Relaxed point defects in Ga3MgGeP5 (I-42d)

Each is one defect in a periodic cell, named by the atoms that it adds and removes. Nearby atoms may have rearranged, and its site needn't be the most stable one. Unless it was free, the lattice is the bulk crystal's, which may come from another functional.

One interstitial P atom (Ga48Ge16Mg16P81, charge -3), loosely relaxed in r2SCAN:
161
Lattice="11.0938 0 0 5.5469 11.0938 0 2.7735 -2.7735 27.2256" pbc="T T T"
Ga 0.015 0.019 0.03
Ga 5.533 0.003 0.02
Ga 8.321 2.754 0.022
Ga 8.345 8.335 0.026
P 4.1 4.232 1.114
P 12.519 6.9 1.119
P 1.51 1.305 1.325
P 9.645 4.231 1.318
P 7.061 6.8 1.27
P 15.117 9.837 1.277
P 6.969 1.331 1.357
P 9.649 9.786 1.367
Ge 14.509 6.219 2.135
Mg 5.359 8.133 2.496
Mg 11.145 2.786 2.696
Mg 5.454 2.866 2.678
Mg 11.139 8.241 2.684
Ge 2.784 -0.001 2.837
Ge 8.297 0.005 2.783
Ge 8.331 5.534 2.771
P 6.887 9.634 4.044
P 9.661 1.355 4.139
P 6.959 4.206 4.128
P 12.532 9.701 4.135
P 4.127 1.393 4.179
P 9.665 6.859 4.161
P 12.453 4.111 4.325
P 13.989 5.663 4.27
P 4.949 7.729 4.848
Ga 5.464 5.565 5.425
Ga 13.839 8.104 5.403
Ga 11.042 -0.108 5.453
Ga 5.546 -0.022 5.455
Ga 8.277 2.763 5.503
Ga 8.244 8.263 5.498
Ga 2.704 2.688 5.624
Ga 10.989 5.445 5.56
P 9.723 9.67 6.808
P 12.388 1.266 6.876
P 6.87 1.369 6.851
P 4.194 4.139 6.86
P 9.668 4.098 6.93
P 6.954 6.842 6.93
P 12.367 6.889 6.871
P 15.211 9.731 6.896
Ga 13.848 5.529 8.138
Ga 5.535 8.306 8.13
Ga 2.757 -0.071 8.159
Ga 8.334 0.035 8.192
Ga 11.069 2.706 8.208
Ga 5.533 2.766 8.207
Ga 11.073 8.31 8.207
Ga 8.345 5.542 8.264
P 4.099 1.383 9.52
P 12.52 4.085 9.507
P 15.183 6.961 9.504
P 6.974 9.618 9.535
P 12.503 9.681 9.528
P 9.627 1.432 9.595
P 6.964 4.101 9.575
P 9.704 6.964 9.603
Ge 13.849 8.313 10.842
Mg 11.093 -0.03 10.937
Ge 13.857 2.742 10.858
Ge 8.306 2.783 10.92
Mg 5.515 5.55 10.942
Ge 8.318 8.299 10.889
Mg 5.535 -0.01 10.966
Mg 11.125 5.505 10.973
P 7.007 1.458 12.34
P 12.551 1.453 12.314
P 4.063 4.057 12.307
P 9.617 4.081 12.348
P 7.001 7.004 12.321
P 12.57 7.01 12.318
P 9.613 9.611 12.332
P 15.158 9.606 12.304
Ga 2.765 -0.01 13.634
Ga 8.318 -0.019 13.631
Ga 5.537 2.768 13.631
Ga 11.091 2.762 13.634
Ga 13.866 5.536 13.628
Ga 8.313 5.555 13.644
Ga 11.092 8.306 13.627
Ga 16.626 8.309 13.624
P 6.844 -1.317 14.966
P 12.381 -1.315 14.964
P 4.233 1.301 14.965
P 9.787 1.292 14.964
P 6.842 4.239 14.966
P 12.391 4.237 14.967
P 15.33 6.841 14.966
P 9.786 6.857 14.977
Mg 8.32 2.769 16.3
Mg 13.86 2.769 16.31
Mg 8.311 8.323 16.312
Mg 13.863 8.314 16.309
Ge 5.542 -0.002 16.374
Ge 11.087 -0.008 16.384
Ge 5.54 5.541 16.381
Ge 11.091 5.547 16.382
P 4.191 -1.33 17.743
P 9.734 -1.339 17.75
P 6.895 1.333 17.737
P 12.44 1.329 17.747
P 9.739 4.21 17.742
P 15.283 4.206 17.745
P 6.892 6.876 17.743
P 12.444 6.879 17.75
Ga 5.548 2.772 19.048
Ga 11.091 2.775 19.047
Ga 11.089 8.325 19.046
Ga 8.314 0.005 19.106
Ga 13.871 0.005 19.11
Ga 8.315 5.544 19.104
Ga 13.867 5.542 19.108
Ga 16.637 8.314 19.05
P 6.929 -1.43 20.412
P 12.483 -1.437 20.404
P 4.168 1.437 20.418
P 9.696 1.446 20.409
P 6.929 4.111 20.415
P 12.482 4.108 20.413
P 9.7 6.982 20.401
P 15.253 6.975 20.415
Ga 5.548 0 21.746
Ga 11.091 0.008 21.702
Ga 11.083 5.545 21.715
Ga 16.645 5.549 21.743
Ga 8.306 2.773 21.798
Ga 13.882 2.78 21.789
Ga 8.323 8.321 21.782
Ga 13.863 8.317 21.775
P 9.674 -1.328 23.042
P 12.521 1.331 23.05
P 4.117 -1.339 23.086
P 6.965 1.334 23.107
P 9.659 4.228 23.071
P 15.225 4.221 23.099
P 6.98 6.89 23.084
P 12.501 6.878 23.054
Ge 8.339 -0.021 24.449
Ge 13.845 -0.003 24.449
Ge 13.853 5.572 24.446
Mg 11.115 2.794 24.471
Ge 8.337 5.57 24.474
Mg 11.092 8.307 24.522
Mg 16.664 8.37 24.496
Mg 5.561 2.795 24.578
P 7.026 -1.333 25.845
P 9.718 1.265 25.79
P 15.142 1.297 25.841
P 12.531 4.27 25.836
P 15.139 6.953 25.787
P 12.575 -1.309 25.894
P 7.052 4.277 25.878
P 9.641 6.87 25.907
Ga 8.403 2.705 27.115
Ga 16.567 5.63 27.115
Ga 5.536 -0.026 27.151
Ga 13.824 2.779 27.159

One interstitial P atom (Ga48Ge16Mg16P81, charge +2, atomic moments summing to 0.5 μB), loosely relaxed in r2SCAN:
161
Lattice="11.0938 0 0 5.5469 11.0938 0 2.7735 -2.7735 27.2256" pbc="T T T"
P 4.143 4.174 1.187
P 12.546 6.867 1.226
P 1.49 1.299 1.322
P 7.017 1.31 1.307
P 9.633 4.255 1.306
P 6.998 6.834 1.311
P 9.647 9.766 1.327
P 15.164 9.793 1.308
Ge 13.906 5.51 2.469
Mg 11.058 2.742 2.624
Mg 5.574 8.363 2.625
Ge 2.783 -0.028 2.734
Ge 8.332 0.026 2.722
Mg 5.547 2.764 2.666
Ge 8.307 5.535 2.723
Mg 11.129 8.293 2.682
P 4.117 1.326 4.105
P 9.659 1.362 4.132
P 7.001 4.173 4.11
P 12.567 4.228 4.132
P 4.08 6.866 4.131
P 9.61 6.922 4.102
P 6.972 9.746 4.13
P 12.528 9.784 4.104
P 13.627 5.783 5.292
Ga 5.544 0.007 5.449
Ga 11.112 0.031 5.432
Ga 2.8 2.66 5.527
Ga 8.295 2.742 5.498
Ga 5.663 5.533 5.473
Ga 10.848 5.513 5.478
Ga 8.297 8.334 5.501
Ga 13.918 8.57 5.536
P 6.872 1.38 6.821
P 12.425 1.377 6.841
P 4.184 4.193 6.806
P 12.466 6.901 6.817
P 9.731 9.72 6.8
P 9.674 4.106 6.883
P 6.906 6.957 6.851
P 15.356 9.801 6.886
Ga 2.771 -0.001 8.167
Ga 8.311 0.05 8.181
Ga 5.547 2.774 8.204
Ga 11.096 2.763 8.226
Ga 8.284 5.543 8.196
Ga 5.555 8.331 8.226
Ga 13.893 5.52 8.297
Ga 11.002 8.411 8.264
P 4.106 1.428 9.505
P 9.658 1.429 9.539
P 6.958 4.123 9.537
P 9.651 6.96 9.522
P 7.002 9.665 9.522
P 12.553 9.656 9.501
P 12.516 4.099 9.559
P 15.22 6.996 9.552
Mg 5.554 0.005 10.946
Ge 13.869 2.748 10.913
Ge 8.315 2.779 10.9
Ge 8.326 8.327 10.912
Ge 13.871 8.324 10.925
Mg 11.101 -0.008 10.967
Mg 5.544 5.545 10.998
Mg 11.087 5.547 10.987
P 7.015 1.467 12.307
P 12.56 1.455 12.323
P 4.075 4.063 12.317
P 9.618 4.074 12.318
P 7.022 7.017 12.318
P 12.56 7.014 12.317
P 9.647 9.629 12.306
P 15.179 9.632 12.32
Ga 2.779 -0.012 13.646
Ga 8.32 0.004 13.648
Ga 5.546 2.761 13.647
Ga 11.095 2.771 13.645
Ga 13.869 5.538 13.647
Ga 16.644 8.318 13.648
Ga 8.326 5.548 13.654
Ga 11.098 8.322 13.65
P 6.853 -1.305 14.963
P 12.398 -1.31 14.963
P 4.246 1.294 14.962
P 9.796 1.303 14.96
P 6.851 4.237 14.956
P 12.394 4.241 14.961
P 15.344 6.842 14.957
P 9.799 6.852 14.966
Mg 8.324 2.771 16.311
Mg 13.869 2.769 16.309
Mg 8.322 8.316 16.317
Mg 13.873 8.315 16.309
Ge 5.55 -0.004 16.39
Ge 11.094 -0.005 16.388
Ge 5.552 5.54 16.386
Ge 11.1 5.548 16.393
P 4.197 -1.337 17.744
P 9.744 -1.341 17.744
P 6.903 1.331 17.743
P 12.449 1.328 17.74
P 9.747 4.207 17.742
P 15.294 4.205 17.741
P 6.903 6.872 17.744
P 12.456 6.879 17.747
Ga 5.551 2.768 19.045
Ga 11.096 2.765 19.041
Ga 11.097 8.318 19.042
Ga 16.642 8.31 19.041
Ga 8.322 -0.005 19.103
Ga 13.871 -0.003 19.103
Ga 8.324 5.538 19.103
Ga 13.875 5.539 19.103
P 6.933 -1.438 20.413
P 12.481 -1.441 20.405
P 4.167 1.43 20.414
P 9.707 1.433 20.411
P 6.931 4.11 20.417
P 12.483 4.105 20.407
P 9.709 6.98 20.406
P 15.259 6.975 20.415
Ga 5.55 -0.004 21.721
Ga 11.097 -0.002 21.702
Ga 11.098 5.545 21.701
Ga 16.644 5.547 21.726
Ga 8.321 2.773 21.773
Ga 13.875 2.772 21.767
Ga 8.323 8.319 21.764
Ga 13.871 8.318 21.767
P 4.128 -1.345 23.083
P 9.683 -1.341 23.073
P 6.977 1.327 23.087
P 12.524 1.325 23.069
P 9.678 4.217 23.076
P 15.221 4.207 23.09
P 6.978 6.885 23.086
P 12.52 6.872 23.07
Ge 8.33 -0.017 24.424
Ge 13.863 -0.013 24.422
Ge 13.866 5.546 24.43
Ge 8.336 5.555 24.429
Mg 5.553 2.766 24.51
Mg 11.106 2.771 24.481
Mg 11.094 8.298 24.499
Mg 16.648 8.324 24.51
P 9.653 1.289 25.843
P 7.033 -1.34 25.852
P 12.574 -1.31 25.881
P 15.167 1.288 25.856
P 7.035 4.244 25.854
P 12.552 4.244 25.862
P 9.632 6.85 25.89
P 15.167 6.858 25.862
Ga 5.539 -0.051 27.132
Ga 8.362 2.773 27.127
Ga 13.849 2.759 27.144
Ga 16.659 5.567 27.145
Ga 11.103 -0.004 27.191
Ga 11.099 5.543 27.205
Ga 8.329 8.322 27.199
Ga 13.872 8.309 27.201

One interstitial P atom (Ga48Ge16Mg16P81, charge -2, atomic moments summing to 0.3 μB), relaxed in r2SCAN:
161
Lattice="11.0938 0 0 5.5469 11.0938 0 2.7735 -2.7735 27.2256" pbc="T T T"
Ga 8.326 2.73 0.007
Ga 8.327 8.309 0.042
Ga 11.061 11.071 0.032
Ga 16.631 11.072 0.03
P 12.45 6.918 0.826
P 4.103 4.139 1.07
P 1.487 1.27 1.34
P 9.645 4.228 1.31
P 6.999 6.804 1.325
P 15.124 9.774 1.313
P 6.976 1.316 1.364
P 9.718 9.673 1.428
Ge 14.423 6.179 1.764
Mg 5.454 2.818 2.693
Mg 11.221 2.873 2.703
Mg 5.26 8.045 2.664
Ge 2.766 -0.094 2.77
Ge 8.341 0.027 2.777
Ge 8.323 5.524 2.76
Mg 11.361 8.08 2.756
P 13.436 6.091 3.808
P 9.719 1.402 4.128
P 6.885 9.626 4.072
P 4.079 1.314 4.151
P 6.965 4.182 4.161
P 9.67 6.853 4.158
P 12.601 9.739 4.196
P 12.537 4.205 4.409
P 15.235 6.947 4.693
Ga 11.117 -0.015 5.438
Ga 5.553 -0.017 5.458
Ga 8.314 2.751 5.52
Ga 8.309 8.306 5.482
Ga 2.806 2.708 5.619
Ga 10.99 5.506 5.616
Ga 5.658 5.484 5.661
Ga 13.873 8.471 5.802
P 9.744 9.693 6.831
P 12.436 1.341 6.878
P 6.887 1.371 6.858
P 4.233 4.109 6.933
P 9.668 4.121 6.946
P 6.964 6.943 6.935
P 12.38 6.946 6.928
P 15.354 9.842 6.984
Ga 2.784 -0.03 8.181
Ga 8.32 0.068 8.246
Ga 11.091 2.748 8.239
Ga 13.863 5.549 8.176
Ga 5.566 2.728 8.275
Ga 8.325 5.547 8.275
Ga 5.574 8.339 8.257
Ga 11.057 8.333 8.269
P 12.541 4.107 9.533
P 15.208 6.974 9.529
P 12.524 9.692 9.548
P 4.118 1.378 9.563
P 9.655 1.452 9.603
P 6.964 4.118 9.591
P 9.679 6.968 9.609
P 7.015 9.667 9.575
Ge 13.874 2.754 10.901
Ge 8.331 8.316 10.944
Ge 13.87 8.329 10.894
Mg 5.56 -0.006 11.014
Mg 11.104 -0.005 10.987
Ge 8.326 2.802 10.951
Mg 11.134 5.53 10.994
Mg 5.531 5.562 10.994
P 12.566 1.466 12.337
P 4.077 4.07 12.328
P 7.013 7.016 12.349
P 12.581 7.02 12.333
P 15.176 9.624 12.329
P 7.025 1.477 12.35
P 9.641 4.097 12.356
P 9.635 9.621 12.354
Ga 2.778 0.004 13.659
Ga 8.329 -0.003 13.656
Ga 5.549 2.779 13.655
Ga 11.104 2.772 13.656
Ga 13.874 5.544 13.652
Ga 8.328 5.559 13.669
Ga 11.108 8.313 13.655
Ga 16.639 8.323 13.656
P 6.858 -1.308 14.966
P 12.398 -1.306 14.966
P 4.25 1.308 14.965
P 9.804 1.302 14.964
P 6.854 4.245 14.966
P 12.4 4.245 14.967
P 15.344 6.849 14.965
P 9.803 6.859 14.974
Mg 8.326 2.769 16.297
Mg 13.866 2.771 16.304
Mg 8.322 8.322 16.308
Mg 13.872 8.315 16.307
Ge 5.552 0.001 16.389
Ge 11.099 -0.004 16.399
Ge 5.55 5.546 16.395
Ge 11.099 5.548 16.401
P 4.189 -1.339 17.736
P 9.733 -1.349 17.743
P 6.911 1.346 17.733
P 12.458 1.343 17.743
P 9.732 4.197 17.736
P 15.279 4.201 17.736
P 6.909 6.886 17.739
P 12.461 6.892 17.748
Ga 5.543 2.768 19.031
Ga 11.093 2.773 19.031
Ga 11.093 8.326 19.033
Ga 16.638 8.309 19.036
Ga 8.317 0.001 19.091
Ga 13.871 -0.001 19.098
Ga 8.313 5.534 19.093
Ga 13.873 5.542 19.097
P 6.926 -1.427 20.401
P 12.477 -1.44 20.392
P 4.169 1.43 20.406
P 9.691 1.449 20.392
P 6.913 4.108 20.402
P 12.49 4.099 20.394
P 9.701 6.977 20.379
P 15.259 6.971 20.409
Ga 5.545 -0.002 21.735
Ga 11.084 0.012 21.677
Ga 11.086 5.537 21.674
Ga 16.639 5.541 21.74
Ga 8.317 8.306 21.748
Ga 13.858 8.316 21.747
Ga 8.289 2.767 21.767
Ga 13.883 2.772 21.768
P 9.66 -1.319 23.015
P 12.53 1.306 23.032
P 9.65 4.225 23.023
P 12.49 6.875 23.02
P 4.116 -1.368 23.06
P 6.958 1.332 23.107
P 15.211 4.209 23.101
P 6.989 6.878 23.076
Ge 13.838 -0.054 24.41
Ge 8.328 -0.034 24.433
Mg 11.075 2.759 24.389
Ge 8.359 5.556 24.439
Ge 13.821 5.564 24.41
Mg 16.656 8.379 24.433
Mg 11.078 8.275 24.489
Mg 5.542 2.783 24.567
P 15.097 7.001 25.726
P 7.019 -1.382 25.827
P 9.727 1.247 25.781
P 15.121 1.248 25.814
P 7.065 4.269 25.847
P 12.437 4.266 25.766
P 12.563 -1.346 25.888
P 9.641 6.858 25.917
Ga 13.727 2.744 27.009
Ga 16.577 5.698 26.983
Ga 5.515 -0.095 27.107
Ga 8.413 2.686 27.092

One interstitial Mg atom (Ga48Ge16Mg17P80, charge +2), relaxed in r2SCAN:
161
Lattice="11.0938 0 0 5.5469 11.0938 0 2.7735 -2.7735 27.2256" pbc="T T T"
P 1.475 1.294 1.313
P 7.015 1.307 1.306
P 4.1 4.219 1.265
P 9.628 4.249 1.304
P 7.016 6.843 1.301
P 12.542 6.869 1.268
P 9.631 9.785 1.308
P 15.166 9.794 1.312
Mg 11.038 2.716 2.616
Ge 13.87 5.545 2.591
Mg 5.605 8.375 2.615
Ge 2.779 -0.014 2.724
Ge 8.319 0.012 2.723
Mg 5.55 2.77 2.651
Ge 8.32 5.545 2.715
Mg 11.093 8.32 2.653
P 4.131 1.33 4.096
P 9.649 1.339 4.126
P 7.013 4.168 4.095
P 12.508 4.165 4.066
P 4.138 6.925 4.066
P 9.63 6.919 4.095
P 6.997 9.75 4.126
P 12.513 9.763 4.096
Ga 5.55 0 5.443
Ga 11.098 -0.002 5.42
Ga 5.675 5.538 5.427
Ga 10.968 5.549 5.426
Ga 2.786 2.641 5.489
Ga 8.325 2.758 5.489
Mg 13.867 5.548 5.526
Ga 8.321 8.33 5.488
Ga 13.861 8.451 5.487
P 6.897 1.376 6.809
P 12.419 1.365 6.826
P 9.736 4.141 6.828
P 6.907 6.947 6.827
P 9.747 9.717 6.806
P 15.32 9.725 6.825
P 4.25 4.125 6.851
P 12.391 6.967 6.851
Ga 2.769 -0.012 8.146
Ga 8.327 0.008 8.147
Ga 8.321 5.544 8.15
Ga 11.094 2.766 8.198
Ga 5.551 8.323 8.197
Ga 5.606 2.703 8.263
Ga 13.868 5.548 8.324
Ga 11.034 8.391 8.263
P 4.096 1.411 9.512
P 9.656 1.426 9.504
P 6.994 4.125 9.516
P 12.511 4.096 9.547
P 9.646 6.967 9.515
P 15.224 6.998 9.548
P 6.986 9.665 9.503
P 12.546 9.68 9.512
Ge 8.329 2.771 10.894
Ge 13.869 2.754 10.913
Ge 8.31 8.318 10.895
Ge 13.865 8.338 10.916
Mg 5.547 0 10.968
Mg 11.094 -0.001 10.951
Mg 5.556 5.536 10.98
Mg 11.084 5.557 10.98
P 7.014 1.474 12.302
P 12.556 1.457 12.313
P 4.078 4.072 12.308
P 9.627 4.075 12.311
P 7.012 7.017 12.312
P 12.56 7.021 12.309
P 9.626 9.619 12.3
P 15.18 9.637 12.313
Ga 2.775 -0.009 13.643
Ga 8.319 0.007 13.644
Ga 5.549 2.771 13.645
Ga 11.095 2.772 13.645
Ga 8.322 5.547 13.645
Ga 13.868 5.547 13.642
Ga 11.09 8.323 13.645
Ga 16.64 8.322 13.647
P 6.847 -1.3 14.955
P 12.394 -1.305 14.961
P 4.246 1.3 14.954
P 9.794 1.304 14.959
P 6.848 4.244 14.957
P 12.397 4.245 14.956
P 15.338 6.85 14.957
P 9.793 6.85 14.959
Mg 8.322 2.775 16.312
Mg 13.869 2.772 16.308
Mg 8.319 8.319 16.313
Mg 13.865 8.322 16.309
Ge 5.547 0.001 16.389
Ge 11.093 0 16.39
Ge 5.548 5.548 16.388
Ge 11.097 5.548 16.389
P 4.193 -1.334 17.742
P 9.739 -1.335 17.742
P 6.9 1.336 17.742
P 12.448 1.335 17.742
P 9.743 4.214 17.743
P 15.288 4.211 17.741
P 6.899 6.881 17.745
P 12.447 6.883 17.744
Ga 5.547 2.773 19.046
Ga 11.094 2.773 19.045
Ga 11.093 8.322 19.046
Ga 16.639 8.32 19.046
Ga 8.32 0.001 19.105
Ga 13.867 0 19.105
Ga 8.32 5.546 19.105
Ga 13.869 5.546 19.104
P 6.933 -1.435 20.416
P 12.48 -1.436 20.414
P 4.162 1.434 20.416
P 9.707 1.437 20.414
P 6.931 4.113 20.416
P 12.479 4.113 20.414
P 9.708 6.982 20.413
P 15.255 6.981 20.416
Ga 5.546 0 21.723
Ga 11.093 0.001 21.716
Ga 11.093 5.549 21.718
Ga 16.64 5.548 21.723
Ga 8.319 2.774 21.775
Ga 13.868 2.775 21.775
Ga 8.321 8.32 21.775
Ga 13.868 8.32 21.776
P 4.126 -1.339 23.089
P 9.674 -1.335 23.085
P 6.97 1.334 23.089
P 12.515 1.334 23.083
P 9.672 4.213 23.084
P 15.217 4.213 23.09
P 6.97 6.884 23.089
P 12.517 6.879 23.086
Ge 8.32 -0.004 24.434
Ge 13.863 -0.004 24.43
Ge 8.324 5.549 24.433
Ge 13.867 5.549 24.438
Mg 5.547 2.773 24.514
Mg 11.093 2.773 24.506
Mg 11.093 8.313 24.516
Mg 16.643 8.325 24.516
P 7.023 -1.312 25.873
P 12.569 -1.303 25.881
P 9.627 1.301 25.868
P 15.166 1.298 25.869
P 7.022 4.246 25.87
P 12.56 4.243 25.869
P 9.62 6.848 25.883
P 15.168 6.857 25.874
Ga 5.535 -0.021 27.172
Ga 11.094 0.001 27.19
Ga 8.333 2.78 27.168
Ga 13.855 2.765 27.168
Ga 11.099 5.547 27.19
Ga 16.652 5.562 27.173
Ga 8.321 8.319 27.193
Ga 13.869 8.32 27.195

One interstitial Mg atom (Ga48Ge16Mg17P80, charge +1, atomic moments summing to 0.5 μB), loosely relaxed in r2SCAN:
161
Lattice="11.0938 0 0 5.5469 11.0938 0 2.7735 -2.7735 27.2256" pbc="T T T"
P 4.102 4.218 1.221
P 12.54 6.872 1.22
P 1.486 1.296 1.299
P 7.005 1.311 1.313
P 9.628 4.252 1.293
P 7.015 6.841 1.291
P 9.639 9.783 1.315
P 15.156 9.795 1.297
Mg 11.031 2.703 2.602
Mg 5.534 2.795 2.646
Ge 13.87 5.548 2.601
Mg 11.109 8.296 2.646
Mg 5.612 8.389 2.602
Ge 2.789 0 2.732
Ge 8.308 -0.001 2.731
Ge 8.32 5.546 2.716
P 4.131 1.349 4.111
P 9.643 1.336 4.121
P 12.413 4.066 4.143
P 7.004 4.184 4.104
P 9.64 6.905 4.103
P 4.232 7.028 4.147
P 12.512 9.743 4.109
P 7.003 9.753 4.121
Ga 5.549 -0.001 5.441
Ga 11.097 -0.001 5.422
Ga 10.955 5.5 5.442
Mg 13.869 5.546 5.41
Ga 5.689 5.59 5.442
Ga 2.735 2.631 5.5
Ga 8.322 2.763 5.489
Ga 8.325 8.327 5.489
Ga 13.905 8.461 5.501
P 6.89 1.382 6.814
P 4.238 4.138 6.825
P 12.406 6.951 6.825
P 9.755 9.71 6.814
P 12.417 1.339 6.857
P 9.711 4.14 6.864
P 6.933 6.951 6.863
P 15.319 9.752 6.855
Ga 2.773 -0.029 8.161
Ga 8.324 0.027 8.162
Ga 5.592 2.725 8.247
Ga 11.09 2.761 8.202
Ga 8.322 5.545 8.192
Ga 5.554 8.33 8.201
Ga 11.056 8.367 8.247
Ga 13.869 5.544 8.27
P 4.103 1.413 9.51
P 9.652 1.434 9.526
P 6.976 4.126 9.538
P 12.52 4.099 9.535
P 9.668 6.967 9.534
P 15.215 6.993 9.534
P 6.992 9.657 9.526
P 12.541 9.681 9.51
Ge 8.322 2.778 10.901
Ge 13.872 2.757 10.9
Ge 8.322 8.313 10.9
Ge 13.862 8.334 10.9
Mg 5.547 0 10.963
Mg 11.094 -0.001 10.953
Mg 5.54 5.547 10.98
Mg 11.1 5.547 10.98
P 7.013 1.47 12.311
P 12.558 1.462 12.312
P 4.076 4.07 12.313
P 9.625 4.08 12.317
P 7.015 7.014 12.317
P 12.564 7.023 12.314
P 9.628 9.622 12.31
P 15.177 9.63 12.311
Ga 2.774 -0.006 13.642
Ga 8.321 0.003 13.643
Ga 5.548 2.77 13.645
Ga 11.095 2.772 13.642
Ga 8.321 5.548 13.65
Ga 13.868 5.547 13.643
Ga 11.092 8.323 13.646
Ga 16.64 8.32 13.643
P 6.85 -1.302 14.961
P 12.394 -1.305 14.962
P 4.244 1.301 14.959
P 9.795 1.303 14.961
P 6.849 4.241 14.963
P 12.395 4.244 14.959
P 15.339 6.85 14.961
P 9.792 6.853 14.965
Mg 8.323 2.773 16.313
Mg 13.867 2.773 16.31
Mg 8.318 8.321 16.315
Mg 13.866 8.319 16.311
Ge 5.547 0.001 16.387
Ge 11.094 -0.001 16.389
Ge 5.547 5.545 16.388
Ge 11.097 5.549 16.389
P 4.195 -1.333 17.743
P 9.74 -1.336 17.744
P 6.899 1.335 17.743
P 12.447 1.334 17.743
P 9.744 4.214 17.744
P 15.288 4.211 17.744
P 6.897 6.879 17.745
P 12.447 6.882 17.747
Ga 5.546 2.772 19.048
Ga 11.093 2.772 19.046
Ga 11.094 8.323 19.047
Ga 16.639 8.319 19.048
Ga 8.318 0 19.106
Ga 13.868 0.001 19.107
Ga 8.32 5.546 19.106
Ga 13.869 5.545 19.107
P 6.931 -1.433 20.417
P 12.48 -1.436 20.411
P 4.161 1.434 20.417
P 9.704 1.437 20.412
P 6.929 4.113 20.414
P 12.48 4.11 20.412
P 9.707 6.982 20.41
P 15.257 6.979 20.416
Ga 5.545 0 21.728
Ga 11.092 0.002 21.713
Ga 11.093 5.548 21.715
Ga 16.642 5.548 21.729
Ga 8.315 2.772 21.777
Ga 13.87 2.776 21.778
Ga 8.321 8.32 21.774
Ga 13.867 8.319 21.774
P 4.121 -1.34 23.086
P 9.673 -1.334 23.075
P 6.969 1.332 23.089
P 12.516 1.332 23.074
P 9.669 4.215 23.074
P 15.218 4.215 23.09
P 6.973 6.885 23.087
P 12.515 6.879 23.075
Ge 8.322 -0.009 24.435
Ge 13.859 -0.004 24.432
Ge 8.326 5.548 24.435
Ge 13.864 5.553 24.438
Mg 5.546 2.772 24.519
Mg 11.092 2.773 24.493
Mg 11.089 8.306 24.51
Mg 16.646 8.332 24.509
P 7.022 -1.326 25.854
P 12.568 -1.305 25.879
P 9.639 1.296 25.851
P 15.161 1.296 25.858
P 7.026 4.247 25.86
P 12.548 4.247 25.851
P 9.621 6.848 25.881
P 15.165 6.872 25.855
Ga 5.548 -0.018 27.155
Ga 11.09 -0.002 27.194
Ga 8.336 2.769 27.155
Ga 13.853 2.775 27.154
Ga 11.103 5.549 27.194
Ga 16.639 5.562 27.154
Ga 8.322 8.32 27.196
Ga 13.869 8.321 27.197
